Relaxed structures from a DFT study of interstitial H near the interface of amorphous Al2O3 on amorphous InGaZn4O7

They can include metastable forms and reference structures, such as a clean host or a free molecule. Learned potentials proposed many of the starting structures, and made any amorphous part.

A periodic cell (Al52Ga11HIn11O155Zn44, charge +1), relaxed in r2SCAN:
274
Lattice="11 0 0 0 11 0 0 0 25.5228" pbc="T T T"
O 2.176 0.326 0
Al 3.619 1.357 0.046
Zn 3.557 4.388 0.059
Zn 0.55 1.332 0.196
O 5.509 3.89 0.181
O 8.559 7.753 0.18
Al 10.677 4.577 0.364
Zn 2.249 6.957 0.379
Zn 5.086 8.637 0.389
Ga 6.643 0.502 0.522
Zn 10.513 7.902 0.456
O 7.003 9.732 0.589
In 7.555 5.815 0.674
O 3.205 8.839 0.801
Zn 8.613 2.313 1.425
O 6.002 7.196 1.44
O 2.985 5.594 1.454
O 3.948 1.88 1.706
O 10.418 1.56 1.828
O 6.868 1.365 2.131
O 7.752 3.981 2.076
O 0.867 7.596 2.106
In 7.738 8.443 2.123
O 10.844 4.466 2.156
In 5.697 3.193 2.28
Zn 4.459 6.509 2.392
Zn 1.347 5.694 2.592
O 8.685 6.594 2.579
Zn 2.366 8.877 2.63
Zn 10.69 10.884 2.747
O 9.537 9.347 2.949
Ga 3.047 0.95 3.039
O 1.662 10.671 3.024
Zn 0.325 2.767 3.175
O 4.867 4.869 3.339
Zn 10.479 7.668 3.534
In 8.94 4.81 3.648
O 3.788 7.891 3.639
O 6.947 9.574 3.658
Zn 6.302 0.605 3.847
O 2.151 2.41 3.821
O 4.388 10.969 3.817
O 5.465 2.494 4.393
Zn 5.259 8.942 4.439
O 1.944 5.45 4.458
Ga 8.652 10.007 4.595
O 10.194 3.355 4.723
In 3.422 3.832 4.669
O 10.285 0.159 4.763
Zn 5.732 5.75 4.848
O 0.94 8.384 4.857
O 9.955 6.303 5.045
Zn 2.611 7.277 5.098
Zn 1.07 10.344 5.064
O 7.56 5.008 5.287
O 7.663 0.419 5.355
O 6.359 7.384 5.573
Zn 4.287 0.52 5.691
In 0.375 4.818 5.761
O 8.935 8.641 5.802
Zn 9.423 1.558 5.881
Ga 8.14 6.865 5.902
O 4.638 4.652 6.107
O 2.424 0.202 6.165
In 6.438 3.237 6.166
O 5.022 9.739 6.207
In 10.774 7.973 6.6
O 1.832 3.551 6.657
O 3.268 7.668 6.865
Zn 6.632 10.755 6.887
O 5.397 1.435 7.049
Zn 1.504 1.628 6.968
O 8.19 2.442 7.124
Zn 5.34 8.12 7.237
O 0.578 6.165 7.431
Zn 2.836 9.566 7.373
O 10.703 1.434 7.561
O 0.837 9.382 7.616
O 8.72 6.886 7.735
Zn 4.648 5.074 8.002
O 6.231 4.001 8.218
Zn 2.333 6.78 8.277
O 6.729 9.577 8.413
Zn 9.709 2.848 8.467
Ga 1.973 3.787 8.519
O 5.585 6.723 8.533
Zn 4.215 1.146 8.562
Zn 0.078 10.821 8.618
Zn 6.952 2.269 8.714
Zn 7.283 5.63 8.744
O 2.543 2.066 8.898
Zn 10.252 5.758 8.916
O 3.828 10.261 8.927
O 8.789 4.485 9.209
O 3.098 5.064 9.164
In 8.297 8.459 9.174
O 0.356 3.96 9.351
O 9.49 10.11 9.621
O 5.681 1.367 9.919
O 2.408 7.579 9.976
Zn 5.65 10.185 10.043
O 8.559 2.04 10.055
O 10.43 7.107 10.302
O 1.124 10.924 10.29
Zn 5.508 7.214 10.394
O 7.524 7.015 10.455
Ga 8.501 0.326 10.699
In 2.814 9.549 10.671
Ga 8.38 3.748 10.894
In 2.157 1.642 10.981
Ga 1.06 7.185 11.137
O 4.753 8.8 11.228
Zn 0.322 4.286 11.289
Zn 3.404 5.088 11.294
Zn 10.717 9.852 11.313
O 7.146 10.316 11.295
Ga 5.404 2.434 11.377
O 6.629 3.833 11.402
O 3.705 3.154 11.551
O 3.504 0.265 11.8
O 9.541 4.86 11.787
Zn 8.982 6.896 11.806
O 4.906 6.116 11.961
O 1.23 8.781 12.046
O 9.645 0.301 12.143
O 0.668 2.568 12.123
O 1.555 5.625 12.099
O 9.403 8.656 12.598
Zn 6.421 5.271 12.77
Zn 4.832 7.887 12.95
Ga 10.174 1.788 12.995
Zn 7.781 9.64 13.002
O 5.669 1.586 13.117
O 8.606 2.784 13.196
Al 4.139 0.506 13.399
O 7.994 6.136 13.625
Zn 9.279 4.699 13.748
Zn 0.027 8.722 13.658
Zn 4.285 3.253 14.028
Al 1.352 5.535 14.027
O 3.223 7.432 14.084
O 6.427 8.361 14.073
Ga 7.088 2.367 14.173
Zn 1.559 2.609 14.216
O 2.731 4.397 14.248
O 0.206 6.909 14.2
O 3.209 1.635 14.27
O 6.148 4.045 14.339
O 4.25 9.97 14.337
O 0.012 4.223 14.368
O 0.078 1.343 14.471
O 7.228 10.71 14.596
H 3.63 6.795 14.749
O 1.291 9.744 14.786
Al 7.602 7.291 14.949
Al 2.86 8.955 14.984
Al 5.823 9.792 15.24
Al 0.356 0.052 15.57
O 7.807 1.915 15.84
O 9.054 7.901 15.815
Al 8.116 0.207 16.021
Al 5.841 4.813 16.045
O 1.371 5.671 16.006
O 4.209 5.784 15.975
Al 10.924 6.878 15.952
O 9.708 10.468 15.956
O 4.595 3.314 16.201
Al 0.056 4.175 16.206
Al 2.946 4.413 16.16
O 6.715 6.43 16.185
O 1.605 3.154 16.262
O 5.353 0.209 16.545
O 9.908 5.586 16.55
O 3.111 8.367 16.611
O 6.307 8.915 16.694
O 7.349 4.221 16.964
O 0.305 8.262 17.042
Al 9.703 9.038 16.996
O 0.897 0.51 17.097
Al 4.869 1.824 17.138
O 9.995 3.138 17.18
Al 8.025 2.651 17.494
Al 3.533 6.5 17.515
Al 1.632 1.964 17.556
Al 8.514 5.382 17.585
O 7.736 10.924 17.743
Al 6.4 7.479 17.792
O 3.052 4.766 17.939
Al 1.87 8.655 17.866
O 3.311 1.525 17.954
Al 6.059 10.254 17.983
O 6.216 2.362 18.226
O 5.046 6.518 18.452
O 7.755 6.633 18.575
O 2.399 7.204 18.658
O 9.497 9.439 18.701
O 8.911 1.886 18.918
O 1.141 2.949 18.936
O 2.229 10.036 18.86
Al 10.255 3.129 19.05
O 9.113 4.566 19.12
O 5.93 8.817 19.075
Al 8.957 0.145 19.228
O 5.105 0.153 19.337
Al 3.342 0.341 19.273
Al 2.515 4.192 19.507
Al 5.757 3.107 19.737
O 3.957 3.122 20.109
O 6.457 4.703 20.091
O 1.121 5.3 20.077
Al 5.194 5.933 20.121
Al 10 8.503 20.088
Al 8.161 5.636 20.187
O 0.727 8.416 20.154
O 10.681 0.259 20.283
Al 2.006 6.966 20.366
Al 1.184 10.152 20.445
O 9.331 6.992 20.484
O 3.56 5.589 20.648
Al 5.028 8.652 20.592
O 7.778 10.861 20.56
O 2.455 0.428 20.808
Al 6.117 0.357 20.878
O 10.525 3.043 20.914
O 3.3 8.342 21.001
O 5.915 2.081 21.166
O 5.853 7.17 21.209
Al 0.555 4.368 21.434
Al 10.74 1.453 21.666
O 9.513 9.191 21.66
O 5.303 9.996 21.67
Al 4.263 2.636 21.857
O 2.177 3.772 22.05
O 8.358 5.559 22.053
O 1.821 6.644 22.162
Al 9.022 7.303 22.213
Al 8.418 10.507 22.237
O 0.958 10.06 22.381
O 9.237 1.154 22.537
Al 3.275 5.34 22.529
Al 2.35 0.325 22.6
O 3.964 1.154 22.785
O 4.707 4.093 22.823
Al 2.966 8.079 22.774
O 1.061 1.623 22.94
O 6.842 0.328 23.003
O 10.775 4.809 22.978
O 7.627 7.944 23.026
Al 5.968 7.227 23.108
O 4.203 6.833 23.177
O 10.431 7.498 23.297
O 7.541 3.385 23.413
Al 8.944 4.584 23.362
Al 10.618 9.315 23.399
Al 5.07 10.571 23.401
O 3.258 9.852 23.509
Al 7.896 1.669 23.567
Al 0.809 6.357 23.68
Al 1.636 3.269 23.782
O 8.968 9.96 23.909
Al 6.029 4.222 24.014
O 2.269 5.094 24.106
O 5.748 8.875 24.107
O 6.525 5.885 24.229
O 1.931 7.87 24.25
Al 7.703 8.899 24.567
O 3.019 2.741 24.759
Al 2.12 9.573 25.034
O 5.049 0.42 25.096
O 0.392 3.162 25.118
O 9.067 4.729 25.145
O 0.294 9.546 25.116
O 8.015 1.478 25.291
O 0.335 6.145 25.448

A periodic cell (Al52Ga11HIn11O155Zn44, charge +1), relaxed in r2SCAN:
274
Lattice="11 0 0 0 11 0 0 0 25.5228" pbc="T T T"
O 2.184 0.32 0.015
Al 3.626 1.353 0.05
Zn 3.576 4.39 0.049
Zn 0.557 1.327 0.192
O 5.524 3.887 0.17
O 8.567 7.755 0.18
Zn 2.274 6.947 0.347
Al 10.685 4.58 0.352
Zn 10.524 7.902 0.433
Zn 5.095 8.638 0.384
Ga 6.651 0.5 0.518
O 7.008 9.73 0.59
In 7.564 5.819 0.66
O 3.212 8.832 0.789
Zn 8.624 2.309 1.417
O 2.996 5.597 1.444
O 6.016 7.199 1.438
O 3.965 1.873 1.709
O 10.428 1.557 1.83
O 6.884 1.361 2.13
O 7.764 3.985 2.06
O 10.852 4.471 2.145
O 0.868 7.603 2.095
In 7.75 8.451 2.128
In 5.713 3.189 2.268
Zn 4.466 6.515 2.382
Zn 1.353 5.704 2.571
O 8.702 6.601 2.577
Zn 2.362 8.883 2.611
Zn 10.692 10.893 2.776
Ga 3.06 0.949 3.043
O 9.54 9.354 2.98
O 1.671 10.675 3.036
Zn 0.335 2.774 3.165
O 4.872 4.865 3.316
Zn 10.481 7.665 3.517
In 8.948 4.812 3.634
O 3.796 7.905 3.621
O 6.96 9.586 3.666
O 2.16 2.414 3.815
O 4.403 10.977 3.831
Zn 6.326 0.62 3.862
O 5.5 2.498 4.385
O 1.947 5.462 4.444
Zn 5.257 8.971 4.417
In 3.425 3.842 4.648
Ga 8.656 10.005 4.628
O 10.203 3.367 4.707
O 10.293 0.163 4.793
Zn 5.758 5.735 4.813
O 0.945 8.396 4.845
O 9.954 6.324 5.048
Zn 2.614 7.291 5.069
Zn 1.083 10.354 5.081
O 7.574 5 5.276
O 7.67 0.416 5.393
O 6.371 7.372 5.544
Zn 4.302 0.519 5.706
In 0.374 4.827 5.745
Zn 9.432 1.561 5.917
Ga 8.145 6.85 5.914
O 8.922 8.652 5.864
O 4.647 4.655 6.079
O 2.438 0.211 6.186
In 6.459 3.228 6.165
O 5.055 9.739 6.21
O 1.823 3.566 6.648
In 10.791 7.981 6.581
O 3.264 7.703 6.837
Zn 6.641 10.746 6.933
Zn 1.508 1.633 6.992
O 5.41 1.435 7.053
O 8.212 2.479 7.138
Zn 5.329 8.084 7.164
O 0.568 6.169 7.424
Zn 2.84 9.591 7.408
O 10.706 1.466 7.598
O 0.825 9.408 7.613
O 8.695 6.837 7.75
Zn 4.655 5.073 7.959
O 6.233 4.017 8.201
Zn 2.313 6.808 8.229
Zn 9.7 2.861 8.537
Ga 1.954 3.811 8.503
O 5.576 6.721 8.502
O 6.755 9.576 8.479
Zn 4.223 1.193 8.567
Zn 0.048 10.832 8.637
Zn 6.986 2.321 8.754
Zn 7.288 5.596 8.819
O 2.543 2.096 8.875
Zn 10.223 5.723 8.911
O 3.868 10.288 8.952
O 3.097 5.108 9.11
In 8.401 8.477 9.134
O 8.782 4.466 9.342
O 0.38 4.013 9.397
O 9.495 10.153 9.698
O 5.672 1.426 9.934
O 2.389 7.662 9.905
O 8.533 2.044 10.068
Zn 5.68 10.307 10.072
O 10.379 7.171 10.214
Zn 5.577 7.531 10.192
O 1.153 10.97 10.268
O 7.476 7.08 10.431
In 2.807 9.59 10.678
Ga 8.521 0.373 10.816
In 2.143 1.686 10.975
Ga 1.019 7.266 11.04
Ga 8.403 3.687 11.084
Zn 3.338 5.085 11.125
O 6.576 3.965 11.339
O 4.737 8.769 11.273
Ga 5.389 2.517 11.381
Zn 0.358 4.388 11.355
Zn 10.758 10.008 11.406
O 7.118 10.396 11.377
O 3.673 3.192 11.453
Zn 8.946 6.969 11.738
O 3.499 0.283 11.793
O 9.569 4.963 11.831
O 1.644 5.769 12.031
O 1.159 8.814 12.021
O 0.704 2.661 12.137
O 9.725 0.426 12.195
O 4.744 5.93 12.394
O 9.377 8.67 12.631
Zn 6.586 5.247 12.825
O 8.438 2.674 12.878
Zn 4.746 7.949 13.03
Zn 7.746 9.625 13.035
O 5.61 1.657 13.121
Ga 10.165 1.988 13.117
H 4.268 5.638 13.197
Al 4.109 0.526 13.399
O 8.016 6.267 13.623
Zn 10.989 8.623 13.681
Zn 9.676 5.292 13.784
O 2.985 7.535 13.865
Al 1.937 6.087 14.02
Ga 7.114 2.402 14.125
Zn 1.555 2.715 14.125
Zn 4.322 3.206 14.133
O 6.357 8.351 14.117
O 2.774 4.471 14.182
O 0.172 6.709 14.191
O 3.155 1.649 14.257
O 4.23 9.975 14.325
O 0.187 1.256 14.4
O 10.558 3.752 14.377
O 6.199 4.058 14.369
O 7.2 10.684 14.606
O 1.233 9.636 14.82
Al 2.842 8.916 14.947
Al 7.583 7.339 14.994
Al 5.791 9.79 15.276
Al 0.366 0.013 15.545
O 7.815 1.907 15.772
O 9.087 7.82 15.843
O 1.748 5.989 15.925
O 9.713 10.423 15.949
Al 8.136 0.197 15.987
O 4.338 5.713 16
Al 0.122 6.746 16.028
Al 10.767 3.792 16.107
Al 2.936 4.478 16.13
Al 5.898 4.789 16.079
O 1.506 3.26 16.23
O 4.58 3.253 16.168
O 6.812 6.392 16.232
O 5.323 0.166 16.561
O 10.085 5.423 16.575
O 3.187 8.407 16.587
O 6.411 8.919 16.703
O 0.911 0.541 17.048
O 7.391 4.169 17.002
Al 9.742 8.982 16.983
Al 4.839 1.792 17.126
O 0.341 8.204 17.069
O 9.858 2.879 17.242
Al 3.549 6.508 17.435
Al 1.623 2.005 17.516
Al 7.966 2.543 17.538
Al 8.556 5.37 17.558
O 7.742 0.039 17.731
Al 6.44 7.472 17.808
Al 1.927 8.656 17.839
O 3.285 1.54 17.943
O 3.051 4.757 17.914
Al 6.091 10.262 17.995
O 6.169 2.342 18.211
O 5.055 6.542 18.441
O 7.802 6.617 18.572
O 2.443 7.208 18.636
O 9.477 9.44 18.677
O 2.223 10.046 18.84
O 1.101 2.953 18.907
O 8.793 1.917 19.104
Al 10.21 3.082 19.105
O 9.185 4.585 19.103
O 5.97 8.825 19.076
O 5.094 0.146 19.333
Al 8.947 0.155 19.254
Al 3.332 0.352 19.259
Al 2.509 4.194 19.472
Al 5.749 3.106 19.73
O 3.945 3.122 20.094
O 6.47 4.697 20.065
O 1.143 5.298 20.074
Al 5.205 5.934 20.098
O 0.734 8.415 20.142
Al 10.005 8.509 20.071
Al 8.197 5.628 20.166
O 10.678 0.259 20.266
Al 2.031 6.966 20.343
Al 1.186 10.149 20.427
O 9.349 6.996 20.48
O 3.577 5.591 20.642
Al 5.039 8.652 20.58
O 7.755 10.812 20.562
O 2.448 0.432 20.797
Al 6.106 0.357 20.881
O 10.548 3.033 20.944
O 3.308 8.347 20.987
O 5.9 2.08 21.158
O 5.861 7.169 21.198
Al 0.582 4.365 21.431
Al 10.748 1.434 21.678
O 9.525 9.193 21.653
O 5.296 9.992 21.67
Al 4.242 2.645 21.849
O 8.376 5.551 22.037
O 2.201 3.759 22.055
O 1.834 6.643 22.149
Al 9.032 7.301 22.203
Al 8.407 10.488 22.234
O 0.956 10.069 22.365
O 9.236 1.134 22.528
Al 3.292 5.344 22.518
Al 2.354 0.323 22.59
O 3.961 1.157 22.779
O 4.717 4.094 22.816
Al 2.973 8.08 22.759
O 6.838 0.329 22.999
O 1.068 1.616 22.951
O 10.796 4.812 22.973
O 7.636 7.943 23.016
Al 5.976 7.227 23.094
O 4.212 6.84 23.17
Al 8.963 4.579 23.347
O 10.437 7.498 23.292
O 7.557 3.382 23.403
Al 10.619 9.317 23.383
Al 5.071 10.572 23.397
O 3.259 9.854 23.503
Al 7.901 1.664 23.557
Al 0.818 6.359 23.666
Al 1.647 3.267 23.784
O 8.967 9.955 23.905
Al 6.044 4.22 24
O 2.286 5.097 24.101
O 5.758 8.875 24.104
O 6.533 5.885 24.218
O 1.935 7.873 24.235
Al 7.706 8.893 24.564
O 3.025 2.739 24.767
Al 2.124 9.573 25.025
O 5.054 0.416 25.095
O 0.398 3.16 25.116
O 9.078 4.735 25.131
O 0.299 9.551 25.1
O 8.021 1.476 25.284
O 0.35 6.146 25.438

A periodic cell (Al52Ga11HIn11O155Zn44, charge +1), relaxed in r2SCAN:
274
Lattice="11 0 0 0 11 0 0 0 25.5228" pbc="T T T"
O 2.188 0.324 0.009
Al 3.631 1.355 0.046
Zn 3.581 4.395 0.049
Zn 0.56 1.33 0.192
O 5.53 3.897 0.171
O 8.568 7.755 0.178
Zn 2.273 6.951 0.35
Al 10.689 4.582 0.351
Zn 10.526 7.905 0.435
Zn 5.096 8.637 0.381
Ga 6.652 0.502 0.517
O 7.012 9.732 0.589
In 7.566 5.818 0.66
O 3.213 8.835 0.789
Zn 8.621 2.313 1.414
O 2.995 5.598 1.445
O 6.014 7.198 1.433
O 3.966 1.873 1.706
O 10.423 1.556 1.823
O 6.883 1.361 2.129
O 7.761 3.986 2.06
O 10.85 4.473 2.142
O 0.864 7.606 2.095
In 7.743 8.45 2.127
In 5.71 3.192 2.271
Zn 4.466 6.517 2.382
Zn 1.349 5.705 2.571
O 8.697 6.601 2.575
Zn 2.364 8.882 2.613
Zn 10.683 10.893 2.771
Ga 3.052 0.948 3.036
O 9.532 9.353 2.977
O 1.662 10.673 3.027
Zn 0.324 2.777 3.161
O 4.872 4.871 3.321
Zn 10.474 7.663 3.518
In 8.932 4.816 3.641
O 3.792 7.901 3.625
O 6.948 9.57 3.674
O 2.151 2.415 3.799
O 4.393 10.974 3.825
Zn 6.311 0.61 3.851
O 5.485 2.498 4.381
O 1.938 5.459 4.443
Zn 5.254 8.949 4.45
In 3.417 3.839 4.638
Ga 8.647 10.001 4.626
O 10.186 3.365 4.701
O 10.282 0.161 4.789
Zn 5.734 5.751 4.831
O 0.934 8.387 4.846
O 9.939 6.321 5.053
Zn 2.608 7.286 5.073
Zn 1.07 10.345 5.069
O 7.554 5.011 5.278
O 7.66 0.421 5.377
O 6.344 7.376 5.595
Zn 4.286 0.524 5.696
In 0.36 4.826 5.74
Zn 9.417 1.564 5.91
Ga 8.124 6.854 5.931
O 8.91 8.648 5.862
O 4.628 4.652 6.078
O 2.422 0.21 6.165
In 6.441 3.234 6.164
O 5.025 9.743 6.221
O 1.794 3.545 6.632
In 10.776 7.978 6.586
O 3.262 7.692 6.839
Zn 6.623 10.764 6.911
O 5.392 1.445 7.044
Zn 1.481 1.613 6.983
O 8.196 2.482 7.133
Zn 5.335 8.118 7.25
O 0.546 6.162 7.426
Zn 2.837 9.586 7.378
O 10.682 1.455 7.597
O 0.82 9.402 7.607
O 8.668 6.842 7.768
Zn 4.646 5.098 7.949
O 6.214 4.019 8.203
Zn 2.297 6.802 8.221
O 6.726 9.58 8.441
Zn 9.685 2.862 8.535
Ga 1.924 3.79 8.482
Zn 4.214 1.193 8.563
O 5.543 6.725 8.572
Zn 0.02 10.813 8.626
Zn 6.975 2.325 8.753
Zn 7.263 5.598 8.836
O 2.523 2.084 8.874
Zn 10.204 5.723 8.918
O 3.839 10.298 8.928
O 3.069 5.084 9.079
In 8.322 8.469 9.162
O 0.359 3.997 9.394
O 8.762 4.465 9.351
O 9.473 10.124 9.691
O 5.672 1.401 9.929
O 2.4 7.65 9.897
Zn 5.678 10.259 10.049
O 8.528 2.038 10.066
O 10.396 7.14 10.243
O 1.114 10.957 10.266
Zn 5.488 7.299 10.391
O 7.464 7.062 10.473
In 2.781 9.596 10.641
Ga 8.515 0.365 10.797
In 2.118 1.666 10.968
Ga 1.044 7.241 11.042
Ga 8.396 3.68 11.093
Zn 3.315 4.997 11.072
O 4.731 8.829 11.212
Ga 5.397 2.49 11.377
O 6.569 3.947 11.352
Zn 0.358 4.381 11.352
Zn 10.739 9.967 11.403
O 7.129 10.365 11.369
O 3.671 3.142 11.466
Zn 8.954 6.952 11.746
O 3.452 0.266 11.822
O 9.574 4.942 11.841
O 1.68 5.744 12.027
O 4.813 6.009 12.026
O 1.178 8.795 12.018
O 0.691 2.649 12.135
O 9.699 0.392 12.204
O 9.41 8.652 12.644
H 4.217 6.358 12.721
Zn 6.524 5.27 12.818
O 8.436 2.651 12.873
Zn 4.848 8.347 13.026
Zn 7.849 9.704 13.049
O 5.609 1.648 13.121
Ga 10.162 1.964 13.115
Al 4.101 0.551 13.404
O 8.008 6.251 13.617
Zn 0.027 8.591 13.677
Zn 9.673 5.268 13.789
O 3.114 7.498 13.813
Al 1.995 6.068 14.014
Ga 7.114 2.406 14.125
Zn 1.555 2.699 14.131
Zn 4.317 3.242 14.11
O 6.424 8.404 14.137
O 2.743 4.432 14.202
O 0.218 6.679 14.184
O 3.171 1.653 14.302
O 4.277 9.968 14.313
O 0.211 1.217 14.374
O 10.534 3.715 14.39
O 6.196 4.069 14.354
O 7.241 10.734 14.611
O 1.285 9.601 14.808
Al 2.885 8.864 14.936
Al 7.614 7.337 14.986
Al 5.851 9.833 15.308
Al 0.408 10.985 15.528
O 7.832 1.935 15.775
O 9.125 7.802 15.833
O 1.801 6.022 15.931
O 9.744 10.414 15.939
Al 8.191 0.233 15.992
O 4.345 5.701 16.003
Al 0.155 6.74 16.023
Al 10.765 3.774 16.114
Al 2.951 4.46 16.135
Al 5.909 4.8 16.072
O 1.502 3.259 16.245
O 4.595 3.253 16.16
O 6.806 6.414 16.217
O 5.342 0.171 16.567
O 10.119 5.417 16.581
O 3.222 8.402 16.583
O 6.474 8.946 16.717
O 0.94 0.531 17.03
O 7.409 4.187 16.999
Al 9.761 8.974 16.979
Al 4.848 1.801 17.123
O 0.366 8.207 17.061
O 9.862 2.868 17.258
Al 3.552 6.495 17.428
Al 1.632 1.998 17.521
Al 7.969 2.554 17.55
Al 8.586 5.372 17.564
O 7.771 0.076 17.73
Al 6.45 7.478 17.8
Al 1.953 8.659 17.832
O 3.299 1.542 17.945
O 3.058 4.746 17.919
Al 6.125 10.279 18.011
O 6.177 2.356 18.209
O 5.064 6.546 18.434
O 7.817 6.622 18.561
O 2.454 7.208 18.631
O 9.486 9.446 18.669
O 2.246 10.046 18.837
O 1.109 2.941 18.917
O 8.792 1.933 19.13
Al 10.219 3.084 19.119
O 9.201 4.593 19.109
O 5.973 8.831 19.073
O 5.117 0.16 19.339
Al 8.965 0.169 19.26
Al 3.352 0.355 19.262
Al 2.516 4.188 19.478
Al 5.758 3.11 19.733
O 3.954 3.12 20.099
O 6.479 4.704 20.062
O 1.15 5.298 20.071
Al 5.211 5.939 20.091
O 0.742 8.419 20.137
Al 10.013 8.516 20.068
Al 8.202 5.635 20.165
O 10.69 0.265 20.261
Al 2.039 6.967 20.338
Al 1.201 10.149 20.424
O 9.35 7.006 20.476
O 3.584 5.593 20.639
Al 5.044 8.655 20.577
O 7.765 10.81 20.559
O 2.46 0.432 20.796
Al 6.122 0.363 20.897
O 10.557 3.038 20.953
O 3.313 8.349 20.984
O 5.915 2.089 21.162
O 5.868 7.172 21.193
Al 0.589 4.374 21.434
Al 10.758 1.437 21.68
O 9.537 9.199 21.652
O 5.3 9.994 21.669
Al 4.255 2.646 21.852
O 8.384 5.557 22.035
O 2.206 3.765 22.054
O 1.839 6.645 22.145
Al 9.039 7.306 22.201
Al 8.416 10.488 22.233
O 0.963 10.074 22.362
O 9.244 1.134 22.526
Al 3.298 5.347 22.516
Al 2.362 0.325 22.589
O 3.971 1.157 22.777
O 4.724 4.097 22.817
Al 2.977 8.081 22.757
O 1.078 1.619 22.95
O 6.843 0.333 22.986
O 10.801 4.82 22.974
O 7.641 7.951 23.01
Al 5.983 7.23 23.089
O 4.218 6.843 23.167
Al 8.967 4.584 23.346
O 10.443 7.502 23.29
O 7.563 3.386 23.4
Al 10.626 9.321 23.382
Al 5.074 10.57 23.396
O 3.264 9.855 23.502
Al 7.907 1.667 23.552
Al 0.824 6.362 23.665
Al 1.656 3.27 23.784
O 8.972 9.957 23.904
Al 6.05 4.224 24
O 2.292 5.101 24.1
O 5.764 8.877 24.102
O 6.542 5.889 24.212
O 1.941 7.875 24.233
Al 7.711 8.895 24.564
O 3.035 2.743 24.763
Al 2.128 9.575 25.024
O 5.058 0.418 25.091
O 0.405 3.163 25.114
O 9.081 4.736 25.131
O 0.304 9.552 25.098
O 8.019 1.479 25.279
O 0.353 6.149 25.437
